Relaxed structures: I4/mmm TaNi2(110) on Fm-3m ScS(100)

5 cells of TaNi2(110) on 6 of ScS(100), with [3-3-1] along [011]; the film is strained by −1.5% and −4.7% in the plane and +2.0% along its normal. The learned potential PET-MAD placed the film on the substrate, for up to three pairs of terminations. DFT then relaxed up to 6 Å on each side of the interface, with the rest of the substrate held and the rest of the film rigid, and the same atoms of each slab alone.

The interface (60 Ni, 30 S, 30 Sc and 30 Ta atoms), relaxed in r2SCAN+rVV10:
150
Lattice="-7.3609 0 0 -3.6805 -11.0414 0 0 0 38.4" pbc="T T F"
S -9.201 -9.206 7.096
S -5.521 -9.206 7.096
S -9.201 -5.526 7.096
S -5.521 -5.526 7.096
S -5.521 -1.845 7.096
S -1.841 -1.845 7.096
Sc -7.361 -7.366 7.401
Sc -3.681 -7.366 7.401
Sc -7.361 -3.686 7.401
Sc -3.681 -3.686 7.401
Sc -7.361 -0.005 7.401
Sc -3.681 -0.005 7.401
Sc -9.2 -9.205 9.781
Sc -5.52 -9.205 9.781
Sc -9.2 -5.525 9.781
Sc -5.52 -5.525 9.781
Sc -5.52 -1.844 9.781
Sc -1.839 -1.844 9.781
S -7.362 -7.366 9.863
S -3.682 -7.366 9.863
S -7.362 -3.685 9.863
S -3.682 -3.685 9.863
S -3.682 -0.005 9.863
S -0.001 -0.005 9.863
S -9.201 -9.201 12.407
S -5.521 -9.201 12.407
Sc -7.361 -7.361 12.407
Sc -3.68 -7.361 12.407
S -5.521 -5.521 12.407
S -1.84 -5.521 12.407
Sc -7.361 -3.68 12.407
Sc -3.68 -3.68 12.407
S -5.521 -1.84 12.407
S -1.84 -1.84 12.407
Sc -3.68 0 12.407
Sc 0 0 12.407
Sc -9.207 -9.214 14.979
Sc -5.512 -9.192 14.977
S -7.365 -7.353 14.996
S -3.68 -7.349 15.001
Sc -1.84 -5.504 14.969
S -7.351 -3.68 15.03
S -3.688 -3.683 15.03
Sc -1.838 -1.859 14.969
S -7.358 -0.015 15.002
S -3.674 -0.011 14.996
Sc -5.524 -5.505 15.125
Sc -5.515 -1.859 15.127
S -9.191 -9.342 17.503
S -5.526 -9.065 17.5
S -9.208 -5.547 17.487
S -1.828 -1.819 17.486
Sc -7.24 -11.001 17.583
Sc -3.779 -11.008 17.602
Sc -7.477 -7.406 17.582
Sc -3.579 -7.397 17.6
Sc -7.441 -3.69 17.661
Sc -3.595 -3.677 17.66
S -5.524 -5.507 17.857
S -5.512 -1.858 17.86
Ni -6.735 -5.896 19.864
Ni -4.296 -1.485 19.868
Ta -9.157 -10.186 19.978
Ta -5.556 -8.236 19.976
Ta -9.194 -5.865 20.037
Ni -4.307 -5.927 19.984
Ta -5.516 -3.691 20.029
Ni -6.725 -1.453 19.977
Ta -1.838 -1.514 20.035
Ni -4.27 -10.339 20.131
Ni -3.083 -8.082 20.128
Ni -7.971 -3.671 20.236
Ni -3.061 -3.708 20.235
Ni -6.743 -10.389 20.285
Ni -7.97 -8.031 20.286
Ni -6.146 -7 22.106
Ni -4.884 -0.378 22.109
Ni -4.882 -4.78 22.223
Ni -6.147 -2.598 22.219
Ni -9.803 -9.22 22.274
Ni -4.907 -9.2 22.276
Ta -3.692 -6.986 22.274
Ta -7.345 -4.826 22.316
Ta -3.684 -2.553 22.316
Ta -7.337 -0.395 22.274
Ta -7.355 -9.21 22.411
Ni -8.609 -7.002 22.431
Ni -2.425 -4.787 22.379
Ni -1.243 -2.592 22.381
Ni -2.42 -0.377 22.43
Ni -4.3 -10.311 24.524
Ni -3.05 -8.112 24.524
Ni -6.73 -5.919 24.535
Ni -4.298 -5.885 24.535
Ni -6.733 -1.496 24.535
Ni -4.3 -1.462 24.534
Ta -9.205 -10.325 24.553
Ni -6.739 -10.321 24.647
Ni -7.972 -8.102 24.647
Ta -5.505 -8.098 24.553
Ta -9.204 -5.894 24.603
Ni -7.967 -3.698 24.577
Ta -5.515 -3.69 24.554
Ni -3.063 -3.684 24.576
Ta -1.826 -1.487 24.603
Ni -9.809 -9.215 26.839
Ta -7.354 -9.211 26.838
Ni -4.899 -9.207 26.838
Ni -8.579 -6.999 26.838
Ni -6.129 -7.007 26.839
Ta -3.674 -7.003 26.838
Ta -7.354 -4.794 26.838
Ni -4.899 -4.79 26.838
Ni -2.448 -4.798 26.839
Ni -6.129 -2.59 26.839
Ta -3.674 -2.586 26.838
Ni -1.218 -2.582 26.838
Ta -7.354 -0.378 26.838
Ni -4.899 -0.374 26.838
Ni -2.448 -0.382 26.839
Ta -9.198 -10.316 29.07
Ni -6.751 -10.303 29.112
Ni -4.288 -10.331 29.114
Ni -7.968 -8.123 29.114
Ta -5.518 -8.108 29.07
Ni -3.071 -8.095 29.112
Ta -9.198 -5.899 29.07
Ni -6.751 -5.887 29.112
Ni -4.288 -5.914 29.114
Ni -7.968 -3.706 29.114
Ta -5.518 -3.691 29.07
Ni -3.071 -3.679 29.112
Ni -6.751 -1.47 29.112
Ni -4.288 -1.498 29.114
Ta -1.837 -1.483 29.07
Ni -9.807 -9.222 31.236
Ni -4.904 -9.196 31.238
Ni -8.585 -6.988 31.238
Ni -6.127 -7.014 31.236
Ni -4.904 -4.779 31.238
Ni -2.446 -4.806 31.236
Ni -6.127 -2.598 31.236
Ni -1.224 -2.571 31.238
Ni -4.904 -0.363 31.238
Ni -2.446 -0.389 31.236
Ta -7.356 -9.208 31.34
Ta -3.676 -7 31.34
Ta -7.356 -4.792 31.34
Ta -3.676 -2.583 31.34
Ta -7.356 -0.375 31.34

The strained slab of I4/mmm TaNi2(110) alone (60 Ni and 30 Ta atoms), relaxed in r2SCAN+rVV10:
90
Lattice="-7.3609 0 0 -3.6805 -11.0414 0 0 0 25.6" pbc="T T F"
Ta -9.194 -10.324 7.112
Ta -5.513 -8.115 7.113
Ta -9.193 -5.906 7.113
Ta -5.512 -3.697 7.113
Ta -1.832 -1.489 7.11
Ni -6.739 -10.314 7.254
Ni -4.289 -10.332 7.26
Ni -7.97 -8.124 7.256
Ni -3.058 -8.106 7.253
Ni -6.737 -5.899 7.256
Ni -4.288 -5.916 7.252
Ni -7.967 -3.709 7.25
Ni -3.057 -3.691 7.26
Ni -6.738 -1.483 7.261
Ni -4.288 -1.499 7.256
Ni -9.797 -9.233 9.376
Ta -7.349 -9.216 9.399
Ni -4.901 -9.199 9.382
Ni -8.581 -6.991 9.378
Ni -6.116 -7.025 9.381
Ta -3.669 -7.008 9.398
Ta -7.349 -4.8 9.398
Ni -4.901 -4.782 9.372
Ni -2.436 -4.816 9.386
Ni -6.116 -2.608 9.385
Ta -3.668 -2.591 9.401
Ni -1.221 -2.574 9.369
Ta -7.349 -0.383 9.403
Ni -4.901 -0.366 9.376
Ni -2.436 -0.4 9.376
Ta -9.188 -10.32 11.659
Ni -6.728 -10.328 11.66
Ni -4.287 -10.313 11.664
Ni -7.968 -8.105 11.661
Ta -5.508 -8.112 11.66
Ni -3.048 -8.119 11.66
Ta -9.188 -5.904 11.66
Ni -6.729 -5.911 11.663
Ni -4.287 -5.896 11.657
Ni -7.969 -3.688 11.655
Ta -5.508 -3.696 11.659
Ni -3.049 -3.702 11.666
Ni -6.729 -1.494 11.666
Ni -4.288 -1.48 11.66
Ta -1.828 -1.487 11.658
Ni -9.802 -9.219 13.927
Ta -7.346 -9.215 13.927
Ni -4.891 -9.211 13.927
Ni -8.571 -7.003 13.927
Ni -6.121 -7.011 13.927
Ta -3.666 -7.007 13.927
Ta -7.346 -4.798 13.927
Ni -4.891 -4.795 13.927
Ni -2.441 -4.803 13.927
Ni -6.121 -2.594 13.927
Ta -3.666 -2.59 13.927
Ni -1.21 -2.586 13.927
Ta -7.346 -0.382 13.927
Ni -4.891 -0.378 13.927
Ni -2.441 -0.386 13.927
Ta -9.19 -10.32 16.158
Ni -6.743 -10.308 16.201
Ni -4.28 -10.335 16.202
Ni -7.96 -8.127 16.202
Ta -5.51 -8.112 16.158
Ni -3.063 -8.1 16.201
Ta -9.19 -5.904 16.158
Ni -6.743 -5.891 16.201
Ni -4.28 -5.918 16.202
Ni -7.96 -3.71 16.202
Ta -5.51 -3.695 16.158
Ni -3.063 -3.683 16.201
Ni -6.743 -1.475 16.201
Ni -4.28 -1.502 16.202
Ta -1.829 -1.487 16.158
Ni -9.799 -9.227 18.324
Ni -4.897 -9.2 18.326
Ni -8.577 -6.992 18.326
Ni -6.119 -7.018 18.324
Ni -4.897 -4.784 18.326
Ni -2.438 -4.81 18.324
Ni -6.119 -2.602 18.324
Ni -1.216 -2.575 18.326
Ni -4.897 -0.367 18.326
Ni -2.438 -0.394 18.324
Ta -7.348 -9.212 18.428
Ta -3.668 -7.004 18.428
Ta -7.348 -4.796 18.428
Ta -3.668 -2.587 18.428
Ta -7.348 -0.379 18.428
